Relaxed structures: Pnma BaI2(001) on Fd-3m Si(111)

2 cells of BaI2(001) on 7 of Si(111), with [110] along [2-31]; the film is strained by −1.1% and −3.9% in the plane and +2.5% along its normal. The learned potential PET-MAD placed the film on the substrate, for up to three pairs of terminations. DFT then relaxed up to 6 Å on each side of the interface, with the rest of the substrate held and the rest of the film rigid, and the same atoms of each slab alone.

The interface (16 Ba, 7 H, 32 I and 112 Si atoms), relaxed in r2SCAN+rVV10:
167
Lattice="-1.9202 9.9774 0 -7.6806 -6.6516 0 0 0 60.48" pbc="T T F"
H -5.749 -3.32 6.705
H -7.669 0.006 6.705
H -3.829 0.006 6.705
H -9.589 3.332 6.705
H -5.749 3.332 6.705
H -1.909 3.332 6.705
H -3.829 6.657 6.705
Si -5.752 -3.322 8.199
Si -7.672 0.004 8.199
Si -3.832 0.004 8.199
Si -9.592 3.33 8.199
Si -5.752 3.33 8.199
Si -1.911 3.33 8.199
Si -3.832 6.655 8.199
Si -7.673 -2.215 8.955
Si -3.833 -2.215 8.955
Si -5.753 1.111 8.955
Si -1.913 1.111 8.955
Si -7.673 4.437 8.955
Si -3.833 4.437 8.955
Si -1.912 7.763 8.955
Si -7.671 -2.214 11.304
Si -3.831 -2.214 11.304
Si -5.751 1.112 11.304
Si -1.911 1.112 11.304
Si -7.671 4.438 11.304
Si -3.831 4.438 11.304
Si -1.911 7.764 11.304
Si -7.671 -4.431 12.083
Si -5.751 -1.106 12.083
Si -1.911 -1.106 12.083
Si -7.671 2.22 12.083
Si -3.831 2.22 12.083
Si -5.751 5.546 12.083
Si -1.91 5.546 12.083
Si -7.681 -4.434 14.43
Si -5.76 -1.109 14.43
Si -1.92 -1.109 14.43
Si -7.681 2.217 14.43
Si -3.84 2.217 14.43
Si -5.76 5.543 14.43
Si -1.92 5.543 14.43
Si -5.76 -3.326 15.214
Si -7.681 0 15.214
Si -3.84 0 15.214
Si 0 0 15.214
Si -5.76 3.326 15.214
Si -1.92 3.326 15.214
Si -3.84 6.652 15.214
Si -5.76 -3.326 17.566
Si -7.681 0 17.566
Si -3.84 0 17.566
Si 0 0 17.566
Si -5.76 3.326 17.566
Si -1.92 3.326 17.566
Si -3.84 6.652 17.566
Si -7.681 -2.217 18.35
Si -3.84 -2.217 18.35
Si -5.76 1.109 18.35
Si -1.92 1.109 18.35
Si -7.681 4.434 18.35
Si -3.84 4.434 18.35
Si -1.92 7.76 18.35
Si -7.681 -2.217 20.701
Si -3.84 -2.217 20.701
Si -5.76 1.109 20.701
Si -1.92 1.109 20.701
Si -7.681 4.434 20.701
Si -3.84 4.434 20.701
Si -1.92 7.76 20.701
Si -7.681 -4.434 21.485
Si -5.76 -1.109 21.485
Si -1.92 -1.109 21.485
Si -7.681 2.217 21.485
Si -3.84 2.217 21.485
Si -5.76 5.543 21.485
Si -1.92 5.543 21.485
Si -7.681 -4.434 23.837
Si -5.76 -1.109 23.837
Si -1.92 -1.109 23.837
Si -7.681 2.217 23.837
Si -3.84 2.217 23.837
Si -5.76 5.543 23.837
Si -1.92 5.543 23.837
Si -5.76 -3.326 24.621
Si -7.681 0 24.621
Si -3.84 0 24.621
Si 0 0 24.621
Si -5.76 3.326 24.621
Si -1.92 3.326 24.621
Si -3.84 6.652 24.621
Si -5.76 -3.335 26.983
Si -7.693 -0.006 26.981
Si -3.853 -0.007 26.985
Si -9.578 3.326 26.982
Si -5.757 3.329 26.978
Si -1.936 3.336 26.97
Si -3.845 6.641 26.964
Si -7.688 -2.236 27.741
Si -3.83 -2.228 27.748
Si -1.912 1.108 27.718
Si -5.777 1.119 27.761
Si -7.662 4.424 27.813
Si -3.849 4.434 27.78
Si -1.942 7.763 27.763
Si -3.911 -2.304 30.092
Si -7.667 -2.14 30.08
Si -5.726 1.043 30.127
Si -1.94 1.153 30.082
Si -3.845 4.535 30.144
Si -1.94 7.645 30.139
Si -7.543 4.484 30.215
Si -1.98 -1.112 30.646
Si -7.636 -4.405 30.712
Si -7.687 2.189 30.722
Si -3.857 2.284 30.726
Si -5.742 -1.139 30.947
Si -1.875 5.476 31.062
Si -5.694 5.588 31.205
I -7.584 -4.331 33.336
I -2.551 -0.691 33.354
I -8.051 1.688 33.452
Ba -3.442 6.062 33.816
Ba -5.986 -1.241 34.089
I -4.379 2.754 34.408
I -4.261 -3.63 35.973
I -1.099 4.793 36.06
Ba -2.16 1.566 36.642
Ba -6.998 3.119 36.597
I -2.608 8.356 37.055
I -5.387 0.036 37.319
I -6.92 -4.158 38.881
I -4.04 4.157 38.881
Ba -3.715 -2.666 39.355
Ba -8.516 -1.003 39.355
I -2.574 0.609 39.954
I -7.374 2.272 39.954
I -5.818 -0.986 41.505
I -2.938 7.328 41.505
Ba -7.557 -6.023 42.105
Ba -4.677 2.292 42.105
I -1.472 3.781 42.578
I -6.272 5.444 42.578
I -2.911 -0.372 44.365
I -7.711 1.291 44.365
Ba -6.117 -1.864 44.841
Ba -3.236 6.45 44.841
I -7.255 -5.141 45.439
I -4.375 3.174 45.439
I -1.133 4.768 46.989
I -5.934 6.431 46.989
Ba -2.272 1.491 47.588
Ba -7.072 3.154 47.588
I -5.477 0.001 48.062
I -2.597 8.315 48.062
I -6.913 -4.145 49.81
I -4.033 4.169 49.81
Ba -3.728 -2.689 50.491
Ba -8.529 -1.027 50.491
I -2.61 0.531 50.831
I -7.41 2.194 50.831
Ba -7.537 -5.933 52.76
I -5.814 -0.961 52.771
Ba -4.656 2.381 52.76
I -2.933 7.354 52.771
I -1.574 3.52 53.638
I -6.374 5.182 53.638

The strained slab of Pnma BaI2(001) alone (16 Ba and 32 I atoms), relaxed in r2SCAN+rVV10:
48
Lattice="-1.9202 9.9774 0 -7.6806 -6.6516 0 0 0 33.6" pbc="T T F"
I -2.97 -0.714 6.64
I -7.774 0.95 6.632
I -7.21 -5.187 7.5
Ba -6.052 -1.845 7.514
I -4.331 3.126 7.5
Ba -3.173 6.464 7.516
I -1.128 4.604 9.438
I -5.933 6.265 9.438
Ba -2.244 1.382 9.77
Ba -7.049 3.043 9.767
I -5.433 -0.068 10.453
I -2.554 8.246 10.453
I -6.883 -4.248 12.211
I -4.003 4.066 12.211
Ba -3.679 -2.756 12.685
Ba -8.479 -1.093 12.685
I -2.537 0.519 13.284
I -7.337 2.182 13.284
I -5.782 -1.077 14.835
I -2.901 7.238 14.835
Ba -7.52 -6.114 15.435
Ba -4.64 2.201 15.435
I -1.435 3.691 15.908
I -6.236 5.354 15.908
I -2.874 -0.462 17.696
I -7.675 1.201 17.696
Ba -6.08 -1.955 18.171
Ba -3.199 6.36 18.171
I -7.219 -5.231 18.769
I -4.338 3.083 18.769
I -1.097 4.678 20.32
I -5.897 6.341 20.32
Ba -2.235 1.4 20.918
Ba -7.036 3.063 20.918
I -5.44 -0.09 21.392
I -2.56 8.225 21.392
I -6.876 -4.236 23.14
I -3.996 4.078 23.14
Ba -3.692 -2.78 23.821
Ba -8.492 -1.117 23.821
I -2.573 0.44 24.161
I -7.373 2.103 24.161
Ba -7.5 -6.024 26.09
I -5.777 -1.051 26.101
Ba -4.62 2.291 26.09
I -2.897 7.263 26.101
I -1.537 3.429 26.968
I -6.338 5.092 26.968
